Relaxed surfaces of PtSn4 (Ccce)

Miller indices refer to the conventional cell with roughly a = 6.4 Å, b = 11.4 Å, c = 6.4 Å. A slab's termination, or an adsorbate's site, needn't be the most stable one. Unless it was free, the lattice is the bulk crystal's, which may come from another functional.

A (010) slab (6 Pt and 24 Sn atoms), relaxed in PBEsol:
30
Lattice="6.4264 0 0 0 6.4008 0 0 0 28.571" pbc="T T F"
Sn 5.33 0.521 7.204
Sn 1.097 2.68 7.204
Sn 4.31 3.721 7.204
Sn 2.117 5.88 7.204
Pt 3.213 1.6 8.737
Pt 0 4.801 8.737
Sn 1.038 0.564 10.035
Sn 5.388 2.636 10.035
Sn 2.175 3.765 10.035
Sn 4.251 5.837 10.035
Sn 2.148 0.544 12.858
Sn 4.279 2.657 12.858
Sn 1.065 3.744 12.858
Sn 5.361 5.857 12.858
Pt 0 1.6 14.286
Pt 3.213 4.801 14.286
Sn 4.279 0.544 15.713
Sn 2.148 2.657 15.713
Sn 5.361 3.744 15.713
Sn 1.065 5.857 15.713
Sn 5.388 0.564 18.536
Sn 1.038 2.636 18.536
Sn 4.251 3.765 18.536
Sn 2.175 5.837 18.536
Pt 3.213 1.6 19.834
Pt 0 4.801 19.834
Sn 1.097 0.521 21.367
Sn 5.33 2.68 21.367
Sn 2.117 3.721 21.367
Sn 4.31 5.88 21.367

A (111) slab (6 Pt and 24 Sn atoms), relaxed in PBEsol:
30
Lattice="6.5484 0 0 3.1533 8.5044 0 0 0 25.8635" pbc="T T F"
Sn 2.453 4.373 7.226
Sn 1.426 1.448 7.289
Sn 5.535 3.925 7.652
Sn 3.058 7.273 8.4
Sn 6.688 8.391 8.749
Pt 5.795 1.42 8.902
Pt 7.289 5.722 8.858
Sn 7.702 3.178 9.895
Sn 4.037 2.935 10.301
Sn 4.959 5.839 10.279
Sn 6.099 0.498 11.443
Sn 8.155 6.206 11.385
Sn 2.577 0.239 11.642
Sn 6.639 3.55 12.746
Pt 4.334 2.003 12.947
Pt 5.851 6.207 12.916
Sn 3.546 4.66 13.117
Sn 7.608 7.971 14.221
Sn 4.086 7.712 14.42
Sn 2.03 2.004 14.479
Sn 5.226 2.371 15.584
Sn 6.148 5.275 15.562
Sn 2.484 5.031 15.968
Pt 2.897 2.487 17.006
Pt 4.391 6.79 16.961
Sn 6.65 8.323 17.115
Sn 0.579 0.937 17.463
Sn 4.65 4.285 18.211
Sn 7.733 3.837 18.638
Sn 8.759 6.762 18.575
